Relaxed structures from a DFT study of these cases:
- bulk polar (Pca21) HfO2; stress-free
- bulk fcc Pt; stress-free
- a shorted capacitor of polar (Pca21) HfO2 (001) between Pt(111) electrodes; 8 cation planes thick, fcc Pt strained to fit the film, abrupt single-domain model

They can include metastable forms, forms that only their symmetry keeps from distorting, and reference structures, such as a clean host or a free molecule. Many lattices were held, and may come from another functional. Learned potentials proposed many of the starting structures, and made any amorphous part.

A periodic stack of film and electrode (16 Hf, 32 O and 20 Pt atoms), relaxed in r2SCAN+rVV10 with its third lattice vector free:
68
Lattice="0 5.0118 0 -5.2214 0 0 -1.0902 2.2459 32.6221" pbc="T T T"
Hf -0.086 0.293 0.033
Hf -2.695 3.126 0.023
O -1.832 1.365 0.636
O -4.442 2.057 0.631
O -1.172 4.003 1.289
O -3.782 4.422 1.289
Hf -2.352 0.383 2.524
Hf -4.963 3.023 2.521
O -0.592 1.319 3.183
O -3.205 2.086 3.183
O -1.292 3.997 3.776
O -3.903 4.418 3.777
Hf -5.311 0.347 5.047
Hf -2.7 3.05 5.046
O -1.855 1.32 5.693
O -4.465 2.076 5.692
O -1.156 3.99 6.296
O -3.767 4.416 6.297
Hf -4.965 3.036 7.56
Hf -2.354 5.363 7.561
O -0.587 1.309 8.205
O -3.199 2.076 8.203
O -1.289 3.983 8.812
O -3.899 4.412 8.812
Hf -2.705 3.032 10.073
Hf -5.316 5.355 10.074
O -1.872 1.292 10.699
O -4.481 2.082 10.698
O -1.165 3.972 11.331
O -3.776 4.411 11.331
Hf -4.961 3.024 12.579
Hf -2.349 5.351 12.58
O -3.159 2.111 13.15
O -0.547 1.252 13.152
O -1.269 3.949 13.852
O -3.88 4.421 13.854
Hf -2.727 3.008 15.058
Hf -5.338 5.355 15.063
O -1.976 1.171 15.492
O -4.583 2.178 15.492
O -1.239 3.908 16.396
O -3.849 4.445 16.397
Hf -4.96 2.987 17.48
Hf -2.349 5.364 17.481
O -3.086 2.201 17.67
O -5.695 6.147 17.66
Pt -5.81 1.367 19.834
Pt -3.2 1.928 19.837
Pt -1.352 3.899 19.834
Pt -3.963 4.42 19.839
Pt -3.696 1.712 22.339
Pt -5.195 3.99 22.315
Pt -2.584 4.231 22.323
Pt -1.086 6.5 22.342
Pt -1.237 4.02 24.72
Pt -3.848 4.102 24.725
Pt -2.451 6.533 24.737
Pt -5.061 6.593 24.741
Pt -5.144 3.987 27.103
Pt -2.533 4.06 27.102
Pt -1.147 6.475 27.126
Pt -3.758 6.579 27.126
Pt -1.267 3.877 29.544
Pt -3.873 4.094 29.55
Pt -2.445 6.395 29.472
Pt -5.054 6.579 29.479
O -2.419 6.336 31.469
O -5.028 6.606 31.472
